Relaxed surfaces of ScHf6N8 (Fm-3m)

Miller indices refer to the conventional cell with roughly a = 9.0 Å. A slab's termination, or an adsorbate's site, needn't be the most stable one. Unless it was free, the lattice is the bulk crystal's, which may come from another functional.

A (100) slab with Hf4N4 beyond the crystal's formula (16 Hf, 20 N and 2 Sc atoms), relaxed in r2SCAN:
38
Lattice="6.3424 0 0 0 6.3424 0 0 0 24.1043" pbc="T T F"
N 0 0 7.374
N 3.171 3.171 7.538
N 3.171 0 7.552
N 0 3.171 7.552
Hf 1.558 1.558 7.701
Hf 4.784 1.558 7.701
Hf 1.558 4.784 7.701
Hf 4.784 4.784 7.701
Hf 3.171 0 9.829
N 1.624 1.624 9.789
N 4.718 1.624 9.789
Hf 0 3.171 9.829
Sc 3.171 3.171 9.809
N 1.624 4.718 9.789
N 4.718 4.718 9.789
N 3.171 3.171 11.965
N 0 0 12.139
N 3.171 0 12.052
Hf 1.586 1.586 12.052
Hf 4.757 1.586 12.052
N 0 3.171 12.052
Hf 1.586 4.757 12.052
Hf 4.757 4.757 12.052
Sc 0 0 14.295
Hf 3.171 0 14.276
N 1.547 1.547 14.316
N 4.795 1.547 14.316
Hf 0 3.171 14.276
N 1.547 4.795 14.316
N 4.795 4.795 14.316
Hf 1.613 1.613 16.403
Hf 4.729 1.613 16.403
Hf 1.613 4.729 16.403
Hf 4.729 4.729 16.403
N 0 0 16.567
N 3.171 0 16.553
N 0 3.171 16.553
N 3.171 3.171 16.73

A (100) slab with Hf6N8 beyond the crystal's formula (30 Hf, 40 N and 4 Sc atoms), relaxed in r2SCAN:
74
Lattice="6.3424 0 0 0 12.6848 0 0 0 24.1043" pbc="T T F"
N 6.143 6.498 7.268
N 0.018 12.642 7.322
N 3.324 2.998 7.547
N 3.15 9.55 7.499
Hf 4.856 4.811 7.645
N 6.333 9.519 7.575
N 3.168 12.67 7.581
Hf 1.625 1.678 7.658
N 6.282 3.07 7.672
N 3.224 6.436 7.665
Hf 1.455 7.7 7.666
Hf 4.707 7.946 7.686
Hf 1.552 11.123 7.662
Hf 4.778 11.128 7.689
Hf 4.823 1.529 7.755
N 1.642 1.669 9.733
N 4.74 4.743 9.71
N 1.581 7.921 9.738
N 1.607 11.055 9.72
N 4.708 1.609 9.813
Sc 3.184 3.211 9.765
Hf 0.108 3.31 9.821
Hf 3.074 6.258 9.816
N 4.692 7.996 9.775
Sc 3.139 9.496 9.801
Hf 6.333 9.508 9.835
N 4.698 11.058 9.757
Hf 3.145 12.681 9.849
N 1.674 4.695 9.977
N 3.166 9.501 11.932
N 0.005 3.165 12.031
N 3.201 3.159 11.98
N 3.188 6.353 12.038
Hf 1.542 11.121 11.975
Hf 4.736 11.094 12.015
N 3.166 0.006 12.074
N 6.312 0.012 12.124
Hf 1.586 1.586 12.052
Hf 4.757 1.586 12.052
Hf 1.629 4.735 12.13
Hf 4.778 4.762 12.089
Hf 1.586 7.928 12.052
Hf 4.757 7.928 12.052
N 6.325 9.503 12.067
N 0.005 6.355 12.172
N 1.497 11.161 14.127
N 4.806 1.562 14.291
Hf 0.026 3.175 14.255
N 4.815 4.798 14.347
Hf 3.181 6.348 14.27
Sc 0.032 6.36 14.304
N 4.821 7.86 14.33
Hf 0.097 9.598 14.288
Hf 3.063 12.546 14.283
Sc 6.33 12.645 14.339
N 1.529 1.502 14.371
N 1.564 4.801 14.384
N 1.591 7.935 14.366
N 4.774 11.113 14.394
Hf 4.69 1.642 16.349
N 3.231 0.101 16.432
Hf 1.546 1.493 16.447
Hf 1.619 4.733 16.442
Hf 4.736 4.728 16.416
Hf 4.807 7.91 16.418
Hf 1.716 8.156 16.438
N 6.289 9.42 16.439
N 0.003 3.186 16.523
N 3.181 6.337 16.53
Hf 4.657 11.045 16.46
N 6.189 0.174 16.557
N 0.021 6.306 16.605
N 3.153 3.214 16.782
N 3.371 9.358 16.836

A (100) slab with Hf20N24 beyond the crystal's formula (32 Hf, 40 N and 2 Sc atoms), relaxed in r2SCAN:
74
Lattice="8.9695 0 0 0 8.9695 0 0 0 24.1043" pbc="T T F"
N 0 0 7.342
N 0 4.485 7.349
N 4.485 4.485 7.377
N 4.485 0 7.541
N 2.248 2.245 7.631
N 6.722 2.245 7.631
N 2.248 6.725 7.631
N 6.722 6.725 7.631
Hf 2.177 0 7.725
Hf 6.792 0 7.725
Hf 0 2.27 7.73
Hf 4.485 2.319 7.744
Hf 0 6.7 7.73
Hf 4.485 6.651 7.744
Hf 2.208 4.485 7.756
Hf 6.762 4.485 7.756
N 2.3 0 9.75
N 6.669 0 9.75
N 0 2.24 9.758
N 4.485 2.181 9.782
N 2.231 4.485 9.788
N 6.739 4.485 9.788
N 0 6.729 9.758
N 4.485 6.788 9.782
Sc 4.485 0 9.854
Hf 2.157 2.295 9.881
Hf 6.812 2.295 9.881
Hf 2.157 6.675 9.881
Hf 6.812 6.675 9.881
N 4.485 0 11.943
N 0 0 12.028
Hf 2.125 4.485 12.029
Hf 6.845 4.485 12.029
Hf 2.125 0 12.075
Hf 6.845 0 12.075
Hf 0 2.242 12.052
N 2.249 2.242 12.052
Hf 4.485 2.242 12.052
N 6.721 2.242 12.052
N 0 4.485 12.076
Hf 0 6.727 12.052
N 2.249 6.727 12.052
Hf 4.485 6.727 12.052
N 6.721 6.727 12.052
N 4.485 4.485 12.162
Hf 2.157 2.19 14.224
Hf 6.812 2.19 14.224
Sc 4.485 4.485 14.25
Hf 2.157 6.779 14.224
Hf 6.812 6.779 14.224
N 2.231 0 14.316
N 6.739 0 14.316
N 0 2.245 14.347
N 4.485 2.304 14.322
N 0 6.725 14.347
N 4.485 6.666 14.322
N 2.3 4.485 14.354
N 6.669 4.485 14.354
Hf 2.208 0 16.348
Hf 6.762 0 16.348
Hf 0 2.215 16.374
Hf 4.485 2.166 16.36
Hf 2.177 4.485 16.38
Hf 6.792 4.485 16.38
Hf 0 6.754 16.374
Hf 4.485 6.803 16.36
N 2.248 2.24 16.473
N 6.722 2.24 16.473
N 2.248 6.729 16.473
N 6.722 6.729 16.473
N 4.485 4.485 16.564
N 4.485 0 16.727
N 0 0 16.755
N 0 4.485 16.763

A (100) slab with H added as an adsorbate (1 H, 12 Hf, 16 N and 2 Sc atoms), relaxed in r2SCAN with the first 15 atoms held:
31
Lattice="6.3424 0 0 0 6.3424 0 0 0 21.7945" pbc="T T F"
N 0 0 6.142
N 3.171 0 6.29
N 0 3.171 6.29
N 3.171 3.171 6.291
Hf 1.56 1.56 6.467
Hf 4.783 1.56 6.467
Hf 1.56 4.783 6.467
Hf 4.783 4.783 6.467
Hf 3.171 0 8.56
N 1.633 1.633 8.56
N 4.709 1.633 8.56
Hf 0 3.171 8.56
Sc 3.171 3.171 8.56
N 1.633 4.709 8.56
N 4.709 4.709 8.56
Hf 1.586 1.586 10.739
N 3.166 3.166 10.706
Hf 4.767 4.767 10.743
Hf 4.752 1.585 10.804
Hf 1.585 4.752 10.804
N 0.021 0.021 10.91
N 6.335 3.175 10.893
N 3.175 6.335 10.893
N 4.825 1.504 13.001
Hf 6.227 3.24 12.985
N 1.504 4.825 13.001
N 4.843 4.843 13.011
Hf 3.24 6.227 12.985
Sc 0.032 0.032 13.074
N 1.566 1.566 13.099
H 2.268 2.268 13.357

A (100) slab with H added as an adsorbate (1 H, 12 Hf, 16 N and 2 Sc atoms), relaxed in r2SCAN with the first 15 atoms held:
31
Lattice="6.3424 0 0 0 6.3424 0 0 0 21.7945" pbc="T T F"
N 0 0 6.142
N 3.171 0 6.29
N 0 3.171 6.29
N 3.171 3.171 6.291
Hf 1.56 1.56 6.467
Hf 4.783 1.56 6.467
Hf 1.56 4.783 6.467
Hf 4.783 4.783 6.467
Hf 3.171 0 8.56
N 1.633 1.633 8.56
N 4.709 1.633 8.56
Hf 0 3.171 8.56
Sc 3.171 3.171 8.56
N 1.633 4.709 8.56
N 4.709 4.709 8.56
N 3.171 3.171 10.695
N 0 0 10.887
N 3.171 0 10.911
Hf 1.567 1.595 10.872
Hf 4.776 1.595 10.872
N 0 3.171 10.852
Hf 1.567 4.746 10.873
Hf 4.776 4.746 10.873
N 1.517 1.499 12.97
N 4.825 1.499 12.97
N 1.519 4.843 12.969
N 4.824 4.843 12.969
Hf 3.171 6.341 13.046
Sc 0 6.34 13.131
Hf 0 3.167 13.296
H 0 3.172 15.159

A (100) slab with Cl added as an adsorbate (1 Cl, 12 Hf, 16 N and 2 Sc atoms), relaxed in r2SCAN with the first 15 atoms held:
31
Lattice="6.3424 0 0 0 6.3424 0 0 0 21.7945" pbc="T T F"
N 0 0 6.142
N 3.171 0 6.29
N 0 3.171 6.29
N 3.171 3.171 6.291
Hf 1.56 1.56 6.467
Hf 4.783 1.56 6.467
Hf 1.56 4.783 6.467
Hf 4.783 4.783 6.467
Hf 3.171 0 8.56
N 1.633 1.633 8.56
N 4.709 1.633 8.56
Hf 0 3.171 8.56
Sc 3.171 3.171 8.56
N 1.633 4.709 8.56
N 4.709 4.709 8.56
N 3.172 3.171 10.695
N 0 0 10.885
N 3.172 0 10.907
Hf 1.568 1.594 10.873
Hf 4.776 1.593 10.872
N 0.001 3.171 10.881
Hf 1.568 4.748 10.873
Hf 4.775 4.748 10.872
N 1.524 1.492 12.962
N 4.828 1.5 12.963
N 4.826 4.845 12.962
N 1.527 4.851 12.962
Hf 3.165 6.341 13.049
Sc 0.001 6.341 13.132
Hf 6.332 3.168 13.29
Cl 0.004 3.173 15.66

A (100) slab with Cl added as an adsorbate (1 Cl, 12 Hf, 16 N and 2 Sc atoms), relaxed in r2SCAN with the first 15 atoms held:
31
Lattice="6.3424 0 0 0 6.3424 0 0 0 21.7945" pbc="T T F"
Sc 0 0 6.242
Hf 3.171 0 6.334
N 1.512 1.512 6.345
N 4.83 1.512 6.345
Hf 0 3.171 6.334
N 1.512 4.83 6.345
N 4.83 4.83 6.345
N 0 0 8.425
N 3.171 0 8.492
Hf 1.586 1.586 8.492
Hf 4.757 1.586 8.492
N 0 3.171 8.492
Hf 1.586 4.757 8.492
Hf 4.757 4.757 8.492
N 3.171 3.171 8.56
Hf 3.129 0.032 10.74
Hf 0.032 3.129 10.74
Sc 3.164 3.164 10.739
N 1.636 1.636 10.818
N 4.716 1.625 10.81
N 1.625 4.716 10.81
N 4.715 4.715 10.791
Hf 4.785 4.785 12.841
Hf 4.793 1.561 12.884
Hf 1.561 4.793 12.884
N 3.207 3.208 12.989
N 6.34 3.183 12.974
N 3.183 6.34 12.974
Hf 1.578 1.578 13.122
N 6.334 6.334 13.149
Cl 1.725 1.722 15.546

A (100) slab with Cl added as an adsorbate (1 Cl, 12 Hf, 16 N and 2 Sc atoms), relaxed in RPBE with the first 15 atoms held:
31
Lattice="6.4102 0 0 0 6.4102 0 0 0 21.8648" pbc="T T F"
N 0 0 6.132
N 3.205 0 6.281
N 0 3.205 6.281
N 3.205 3.205 6.279
Hf 1.577 1.577 6.47
Hf 4.833 1.577 6.47
Hf 1.577 4.833 6.47
Hf 4.833 4.833 6.47
Hf 3.205 0 8.582
N 1.649 1.649 8.582
N 4.761 1.649 8.582
Hf 0 3.205 8.582
Sc 3.205 3.205 8.582
N 1.649 4.761 8.582
N 4.761 4.761 8.582
N 3.209 3.205 10.743
N 0.002 0 10.929
Hf 1.588 1.614 10.927
Hf 4.83 1.61 10.916
N 0.003 3.205 10.929
Hf 1.588 4.796 10.927
Hf 4.83 4.8 10.916
N 3.211 0 10.954
N 1.563 1.49 13.036
N 4.897 1.53 13.037
N 1.563 4.92 13.036
N 4.897 4.88 13.037
Hf 3.169 0 13.111
Sc 0.002 0 13.19
Hf 6.336 3.205 13.371
Cl 6.403 3.205 15.771

A (100) slab with Cl added as an adsorbate (1 Cl, 12 Hf, 16 N and 2 Sc atoms), relaxed in RPBE with the first 15 atoms held:
31
Lattice="6.4102 0 0 0 6.4102 0 0 0 21.8648" pbc="T T F"
Sc 0 0 6.252
Hf 3.205 0 6.343
N 1.529 1.529 6.343
N 4.881 1.529 6.343
Hf 0 3.205 6.343
N 1.529 4.881 6.343
N 4.881 4.881 6.343
N 0 0 8.451
N 3.205 0 8.516
Hf 1.603 1.603 8.516
Hf 4.808 1.603 8.516
N 0 3.205 8.516
Hf 1.603 4.808 8.516
Hf 4.808 4.808 8.516
N 3.205 3.205 8.582
Hf 3.16 0.034 10.79
Hf 0.034 3.16 10.79
Sc 3.196 3.196 10.787
N 4.766 4.766 10.839
N 4.768 1.64 10.858
N 1.652 1.652 10.872
N 1.64 4.768 10.858
Hf 4.833 4.833 12.909
Hf 4.846 1.575 12.951
Hf 1.575 4.846 12.951
N 3.24 3.241 13.07
N 6.406 3.217 13.055
N 3.217 6.406 13.055
Hf 1.596 1.596 13.202
N 6.4 6.4 13.224
Cl 1.733 1.73 15.654

A (100) slab with N added as an adsorbate (12 Hf, 17 N and 2 Sc atoms), relaxed in RPBE with the first 15 atoms held:
31
Lattice="6.4102 0 0 0 6.4102 0 0 0 21.8648" pbc="T T F"
N 0 0 6.132
N 3.205 0 6.281
N 0 3.205 6.281
N 3.205 3.205 6.279
Hf 1.577 1.577 6.47
Hf 4.833 1.577 6.47
Hf 1.577 4.833 6.47
Hf 4.833 4.833 6.47
Hf 3.205 0 8.582
N 1.649 1.649 8.582
N 4.761 1.649 8.582
Hf 0 3.205 8.582
Sc 3.205 3.205 8.582
N 1.649 4.761 8.582
N 4.761 4.761 8.582
N 3.191 3.222 10.732
Hf 1.579 4.819 10.844
Hf 1.597 1.604 10.916
Hf 4.826 1.606 10.923
N 0.009 3.222 10.932
Hf 4.819 4.812 10.916
N 0 6.409 10.912
N 3.198 6.398 10.954
N 1.583 1.503 13.029
N 4.841 1.627 12.967
N 1.546 4.899 13.102
N 4.879 4.907 13.054
Hf 3.112 6.292 13.131
Sc 6.383 0.041 13.226
Hf 0.029 3.197 13.19
N 5.273 1.681 14.273

A (100) slab with N added as an adsorbate (12 Hf, 17 N and 2 Sc atoms), relaxed in RPBE with the first 15 atoms held:
31
Lattice="6.4102 0 0 0 6.4102 0 0 0 21.8648" pbc="T T F"
N 0 0 6.132
N 3.205 0 6.281
N 0 3.205 6.281
N 3.205 3.205 6.279
Hf 1.577 1.577 6.47
Hf 4.833 1.577 6.47
Hf 1.577 4.833 6.47
Hf 4.833 4.833 6.47
Hf 3.205 0 8.582
N 1.649 1.649 8.582
N 4.761 1.649 8.582
Hf 0 3.205 8.582
Sc 3.205 3.205 8.582
N 1.649 4.761 8.582
N 4.761 4.761 8.582
N 3.186 3.186 10.732
N 0.006 0.006 10.911
Hf 1.586 1.586 10.864
Hf 4.81 1.6 10.911
Hf 1.6 4.81 10.911
Hf 4.816 4.816 10.897
N 3.191 0.011 10.955
N 0.011 3.191 10.955
N 4.797 4.797 12.92
N 4.855 1.509 13.049
N 1.509 4.855 13.049
N 1.525 1.525 13.107
Hf 3.214 0.075 13.181
Hf 0.075 3.214 13.181
Sc 6.388 6.388 13.206
N 4.976 4.976 14.249

A (100) slab with OH added as an adsorbate (1 H, 12 Hf, 16 N, 1 O and 2 Sc atoms), relaxed in r2SCAN with the first 15 atoms held:
32
Lattice="6.3424 0 0 0 6.3424 0 0 0 21.7945" pbc="T T F"
N 0 0 6.142
N 3.171 0 6.29
N 0 3.171 6.29
N 3.171 3.171 6.291
Hf 1.56 1.56 6.467
Hf 4.783 1.56 6.467
Hf 1.56 4.783 6.467
Hf 4.783 4.783 6.467
Hf 3.171 0 8.56
N 1.633 1.633 8.56
N 4.709 1.633 8.56
Hf 0 3.171 8.56
Sc 3.171 3.171 8.56
N 1.633 4.709 8.56
N 4.709 4.709 8.56
N 3.171 3.171 10.696
N 0 0 10.885
N 3.171 0 10.905
Hf 1.568 1.597 10.868
Hf 4.775 1.597 10.874
N 0 3.171 10.868
Hf 1.568 4.746 10.868
Hf 4.774 4.744 10.874
Hf 3.174 0 13.037
N 1.521 1.497 12.967
N 4.816 1.49 12.967
N 1.523 4.848 12.966
N 4.815 4.852 12.967
Sc 0 6.342 13.11
Hf 0.019 3.17 13.325
O 6.313 3.172 15.272
H 5.608 3.179 15.917

A (100) slab with OH added as an adsorbate (1 H, 12 Hf, 16 N, 1 O and 2 Sc atoms), relaxed in r2SCAN with the first 15 atoms held:
32
Lattice="6.3424 0 0 0 6.3424 0 0 0 21.7945" pbc="T T F"
Sc 0 0 6.242
Hf 3.171 0 6.334
N 1.512 1.512 6.345
N 4.83 1.512 6.345
Hf 0 3.171 6.334
N 1.512 4.83 6.345
N 4.83 4.83 6.345
N 0 0 8.425
N 3.171 0 8.492
Hf 1.586 1.586 8.492
Hf 4.757 1.586 8.492
N 0 3.171 8.492
Hf 1.586 4.757 8.492
Hf 4.757 4.757 8.492
N 3.171 3.171 8.56
Hf 3.12 0.039 10.74
Hf 0.039 3.12 10.74
Sc 3.16 3.16 10.738
N 1.639 1.639 10.809
N 4.718 1.623 10.807
N 1.623 4.718 10.807
N 4.712 4.712 10.799
Hf 4.78 4.78 12.838
Hf 4.805 1.554 12.874
Hf 1.554 4.805 12.874
N 3.185 0.002 12.984
N 0.001 3.186 12.983
N 3.205 3.205 13.018
Hf 1.597 1.596 13.218
N 6.333 6.332 13.19
O 1.709 1.714 15.188
H 1.271 1.279 15.917

A (210) slab (36 Hf, 48 N and 6 Sc atoms), relaxed in r2SCAN with the first 30 atoms held:
90
Lattice="8.9695 0 0 -4.4848 10.0282 0 0 0 26.1215" pbc="T T F"
N 4.485 1.033 11.511
N 0 0.973 11.632
Hf 2.242 1.003 11.572
Hf 6.727 1.003 11.572
N -2.175 6.017 11.572
Sc 0 6.017 11.572
N 2.175 6.017 11.572
N 0 7.962 12.544
Hf 0 3.008 12.574
N 2.242 3.008 12.574
Hf 4.485 3.008 12.574
N 6.727 3.008 12.574
Hf -2.242 8.023 12.574
Hf 2.242 8.023 12.574
N 4.485 8.083 12.605
N 0 5.044 13.517
Sc 0 0 13.577
N 2.175 0 13.577
N 6.795 0 13.577
Hf -2.242 5.014 13.577
Hf 2.242 5.014 13.577
N 4.485 4.984 13.637
N 0 1.945 14.55
Hf 2.242 2.006 14.58
Hf 6.727 2.006 14.58
N 4.485 2.066 14.61
N -2.242 7.02 14.58
Hf 0 7.02 14.58
N 2.242 7.02 14.58
Hf 4.485 7.02 14.58
N 0 3.359 7.375
Sc 4.485 8.18 7.521
N 4.485 3.22 7.572
Hf 2.122 3.096 7.706
Hf 6.847 3.096 7.706
N -2.404 8.137 7.684
N 2.404 8.137 7.684
Hf -2.21 9.94 8.528
Hf 2.21 9.94 8.528
N 2.24 4.947 8.63
N 6.73 4.947 8.63
N 4.485 9.898 8.587
N 4.485 -0.001 8.715
Hf 0 4.975 8.715
Hf 4.485 4.943 8.771
Sc 4.485 1.947 9.407
Hf -2.239 7.021 9.384
Hf 2.239 7.021 9.384
N 4.485 7.044 9.36
N 2.285 2.068 9.49
N 6.685 2.068 9.49
N 0 6.964 9.59
N -2.245 9.045 10.511
N 2.245 9.045 10.511
N 4.485 3.941 10.567
Hf 2.25 4.025 10.645
Hf 6.719 4.025 10.645
N 0 4.077 10.607
Hf 0 9.03 10.573
Hf 4.485 9.033 10.554
Sc 4.485 4.002 15.533
Hf -2.232 9.057 15.511
Hf 2.232 9.057 15.511
N 4.485 9.052 15.492
N 2.303 4.016 15.603
N 6.666 4.016 15.603
N 0 9 15.679
Hf 0 1.023 16.608
N 2.23 0.972 16.656
Hf 4.485 1.029 16.688
N 6.74 0.972 16.656
N 4.485 5.955 16.651
Hf -2.255 6.125 16.669
N 0 6.102 16.726
Hf 2.255 6.125 16.669
Hf 2.184 3.104 17.428
Hf 6.785 3.104 17.428
N -2.168 8.086 17.526
N 2.168 8.086 17.526
N 0 3.032 17.637
N 4.485 3.085 17.584
Sc 0 8.122 17.596
Hf 0 4.884 18.378
Hf 4.485 4.925 18.419
Hf -2.393 9.827 18.448
Hf 2.393 9.827 18.448
N 2.244 4.935 18.546
N 6.725 4.935 18.546
N 0 0.052 18.593
N 0 9.957 18.573

A (511) slab (36 Hf, 48 N and 6 Sc atoms), relaxed in r2SCAN with the first 33 atoms held:
90
Lattice="6.3424 0 0 -3.1712 16.4781 0 0 0 25.3571" pbc="T T F"
Hf 1.586 7.018 10.952
Hf 4.757 7.018 10.952
Hf 0 15.257 10.952
N 1.633 0.351 11.397
N 4.709 0.351 11.397
N 0 8.544 11.384
N 3.171 8.526 11.449
Hf 0 1.831 11.815
Sc 3.171 1.831 11.815
Hf -1.586 10.07 11.815
Hf 1.586 10.07 11.815
N 1.633 3.311 12.234
N 4.709 3.311 12.234
N 0 11.614 12.182
N 3.171 11.596 12.247
Hf 3.171 4.882 12.679
Hf -1.586 13.121 12.679
Hf 1.586 13.121 12.679
N 1.633 6.454 13.123
N 4.709 6.454 13.123
N 0 14.647 13.11
N 3.171 14.629 13.175
Hf 0 7.934 13.542
Sc 3.171 7.934 13.542
Hf -1.586 16.173 13.542
Hf 1.586 16.173 13.542
N 3.171 1.239 13.908
N 0 1.221 13.973
N -1.633 9.414 13.96
N 1.633 9.414 13.96
Hf 1.586 2.746 14.405
Hf 4.757 2.746 14.405
Hf 3.171 10.985 14.405
Hf 0 3.379 7.589
N 1.476 4.639 7.957
N 4.866 4.639 7.957
N 0 13.249 8.008
N 3.171 13.044 8.143
Sc 0 6.21 8.365
Hf 3.171 6.193 8.441
Hf -1.622 14.311 8.48
Hf 1.622 14.311 8.48
N 3.171 16.088 8.564
N 1.541 7.531 8.82
N 4.802 7.531 8.82
N 0 15.979 8.904
Hf 1.573 0.859 9.342
Hf 4.769 0.859 9.342
Hf 0 9.151 9.301
N 0 2.481 9.569
N 3.171 2.387 9.681
N -1.493 10.636 9.747
N 1.493 10.636 9.747
Hf 3.171 11.951 9.836
Sc 0 12.172 9.888
Hf 1.578 3.983 10.119
Hf 4.764 3.983 10.119
N 0 5.518 10.433
N 3.171 5.514 10.475
N -1.515 13.696 10.484
N 1.515 13.696 10.484
N 3.171 4.25 14.883
N -1.632 12.523 14.858
N 1.632 12.523 14.858
N 0 4.285 14.954
Hf 0 14.006 15.22
Sc 3.171 14.041 15.215
Hf 1.558 5.803 15.451
Hf 4.785 5.803 15.451
N 0 7.392 15.687
N 3.171 7.431 15.729
N -1.619 15.472 15.738
N 1.619 15.472 15.738
Hf -1.572 8.937 16.006
Hf 1.572 8.937 16.006
Hf 0 0.791 16.213
N 1.486 2.168 16.47
N 4.856 2.168 16.47
N 3.171 10.354 16.583
N 0 10.315 16.732
Hf -1.547 11.88 16.839
Hf 1.547 11.88 16.839
Hf 3.171 3.604 17.007
Sc 0 3.735 17.091
N 1.663 4.948 17.254
N 4.679 4.948 17.254
N 0 13.373 17.419
N 3.171 13.391 17.433
Hf -1.604 14.868 17.667
Hf 1.604 14.868 17.667

A (511) slab (36 Hf, 48 N and 6 Sc atoms), relaxed in r2SCAN with the first 37 atoms held:
90
Lattice="6.3424 0 0 -3.1712 16.4781 0 0 0 24.9256" pbc="T T F"
Hf 0 3.051 10.521
Hf -1.586 11.291 10.521
Hf 1.586 11.291 10.521
N 1.538 4.623 10.965
N 4.804 4.623 10.965
N 0 12.798 11.017
N 3.171 12.816 10.952
Sc 0 6.103 11.384
Hf 3.171 6.103 11.384
Hf -1.586 14.342 11.384
Hf 1.586 14.342 11.384
N 1.538 7.583 11.802
N 4.804 7.583 11.802
N 0 15.868 11.815
N 3.171 15.886 11.751
Hf 1.586 0.915 12.247
Hf 4.757 0.915 12.247
Hf 0 9.154 12.247
N 0 2.441 12.679
N 3.171 2.423 12.743
N -1.538 10.726 12.692
N 1.538 10.726 12.692
Hf 1.586 3.967 13.11
Hf 4.757 3.967 13.11
Sc 0 12.206 13.11
Hf 3.171 12.206 13.11
N 0 5.511 13.477
N 3.171 5.493 13.542
N -1.538 13.686 13.529
N 1.538 13.686 13.529
Hf 1.586 7.018 13.973
Hf 4.757 7.018 13.973
Hf 0 15.257 13.973
N 1.633 0.351 14.418
N 4.709 0.351 14.418
N 0 8.544 14.405
N 3.171 8.526 14.47
N 0 1.042 7.579
N 3.171 0.844 7.711
N -1.506 9.13 7.677
N 1.506 9.13 7.676
Sc 3.171 10.363 7.858
Hf 0 10.484 7.925
Hf 1.619 2.106 8.048
Hf 4.723 2.106 8.048
N 3.171 3.898 8.131
N 0 3.77 8.485
N -1.698 11.892 8.489
N 1.698 11.892 8.489
Hf 3.171 13.357 8.813
Hf 1.613 5.136 8.905
Hf 4.729 5.136 8.905
N 0 6.642 9.197
N 3.171 6.674 9.273
N -1.666 14.933 9.363
N 1.666 14.933 9.363
Hf 0 16.229 9.404
Hf 1.609 8.269 9.466
Hf 4.733 8.269 9.467
Sc 3.171 16.428 9.461
N 0 9.794 10.05
N 3.171 9.761 9.982
N 1.514 1.504 10.059
N 4.828 1.504 10.059
Hf 0 1.835 14.792
Sc 3.171 1.853 14.785
Hf -1.594 10.085 14.799
Hf 1.594 10.084 14.8
N 0 11.684 15.249
N 1.624 3.307 15.319
N 4.719 3.307 15.319
N 3.171 11.585 15.336
Hf -1.587 13.218 15.609
Hf 1.587 13.218 15.609
Hf 3.172 5.019 15.748
N 1.638 6.515 16.118
N 4.704 6.515 16.119
N 0 14.633 16.146
N 3.171 14.634 16.254
Hf -1.63 16.177 16.396
Hf 1.629 16.177 16.396
Hf 0 7.908 16.471
Sc 3.171 7.895 16.555
N 0 1.186 16.99
N 3.171 1.204 17.001
N -1.688 9.425 16.952
N 1.688 9.425 16.952
Hf 1.608 2.681 17.25
Hf 4.734 2.681 17.25
Hf 3.171 10.712 17.319

A (111) slab (24 Hf, 32 N and 4 Sc atoms), relaxed in r2SCAN:
60
Lattice="6.3424 0 0 0 10.9854 0 0 0 25.3571" pbc="T T F"
Hf 3.24 3.744 7.692
Hf 1.631 6.502 7.707
Hf 1.505 0.976 7.764
N 1.697 4.682 8.713
N 3.077 1.917 8.795
N 0.117 7.238 8.838
N 3.018 7.327 8.808
N 1.605 10.282 8.834
N 0.141 1.831 8.893
N 4.683 4.448 8.857
N 4.689 10.059 9.028
Hf 4.759 8.252 9.817
Sc 6.277 10.946 10.018
Hf 3.235 0.016 10.066
Hf 4.767 2.685 10.101
Sc 3.196 5.526 10.101
Hf 6.298 5.483 10.083
Hf 1.538 8.306 10.144
Hf 1.601 2.729 10.265
N 4.711 6.345 11.273
N 1.607 6.38 11.311
N 0.01 9.211 11.305
N 1.534 0.917 11.423
N 4.844 0.885 11.38
N 6.323 3.644 11.407
N 3.178 3.718 11.351
N 3.174 9.15 11.356
Hf 4.77 10 12.647
Hf 6.332 1.814 12.698
Hf 4.75 4.531 12.661
Hf 1.578 4.623 12.696
Hf 3.161 7.341 12.659
Hf 1.599 10.14 12.71
N 4.705 8.238 13.935
N 0.003 0.005 14.001
N 4.778 2.775 14.046
N 0.007 5.437 14.006
N 3.152 5.51 13.95
N 1.672 8.269 13.978
N 1.54 2.809 14.084
N 3.181 10.929 14.053
Hf 4.772 6.426 15.092
Hf 4.709 0.848 15.213
Sc 0.025 3.629 15.256
Hf 3.127 3.671 15.274
Hf 1.596 6.47 15.256
Hf 0.063 9.139 15.291
Sc 3.106 9.194 15.339
Hf 1.588 0.902 15.54
N 1.518 10.081 16.329
N 6.189 1.828 16.549
N 3.288 1.916 16.519
N 1.512 4.706 16.5
N 3.312 7.324 16.464
N 4.776 9.857 16.523
N 4.868 4.472 16.645
N 6.248 7.238 16.562
Hf 4.676 8.179 17.593
Hf 4.803 2.653 17.65
Hf 0.069 5.411 17.665

A (100) slab with N added as an adsorbate (12 Hf, 17 N and 2 Sc atoms), relaxed in r2SCAN with the first 15 atoms held:
31
Lattice="6.3424 0 0 0 6.3424 0 0 0 21.7945" pbc="T T F"
N 0 0 6.142
N 3.171 0 6.29
N 0 3.171 6.29
N 3.171 3.171 6.291
Hf 1.56 1.56 6.467
Hf 4.783 1.56 6.467
Hf 1.56 4.783 6.467
Hf 4.783 4.783 6.467
Hf 3.171 0 8.56
N 1.633 1.633 8.56
N 4.709 1.633 8.56
Hf 0 3.171 8.56
Sc 3.171 3.171 8.56
N 1.633 4.709 8.56
N 4.709 4.709 8.56
N 3.156 3.158 10.684
Hf 1.575 1.565 10.826
N 0.007 0.006 10.866
N 3.159 0.01 10.892
Hf 4.754 1.585 10.867
N 0.013 3.166 10.913
Hf 1.587 4.767 10.872
Hf 4.765 4.779 10.857
N 4.752 4.789 12.862
N 1.483 1.541 13.021
N 4.84 1.552 12.958
N 1.493 4.828 12.98
Hf 3.207 0.002 13.147
Hf 0.084 3.109 13.09
Sc 6.306 6.317 13.162
N 4.728 5.167 14.188

A (100) slab with N added as an adsorbate (12 Hf, 17 N and 2 Sc atoms), relaxed in r2SCAN with the first 15 atoms held:
31
Lattice="6.3424 0 0 0 6.3424 0 0 0 21.7945" pbc="T T F"
N 0 0 6.142
N 3.171 0 6.29
N 0 3.171 6.29
N 3.171 3.171 6.291
Hf 1.56 1.56 6.467
Hf 4.783 1.56 6.467
Hf 1.56 4.783 6.467
Hf 4.783 4.783 6.467
Hf 3.171 0 8.56
N 1.633 1.633 8.56
N 4.709 1.633 8.56
Hf 0 3.171 8.56
Sc 3.171 3.171 8.56
N 1.633 4.709 8.56
N 4.709 4.709 8.56
N 3.157 3.157 10.683
Hf 4.778 4.778 10.834
N 0.012 0.012 10.864
N 3.163 0.013 10.911
Hf 1.573 1.573 10.852
Hf 4.759 1.59 10.869
N 0.013 3.163 10.911
Hf 1.59 4.759 10.869
N 4.769 4.769 12.824
N 1.51 1.51 13.027
N 4.821 1.514 12.977
N 1.514 4.821 12.977
Hf 3.183 0.022 13.134
Hf 0.022 3.183 13.134
Sc 6.32 6.32 13.148
N 4.93 4.93 14.167
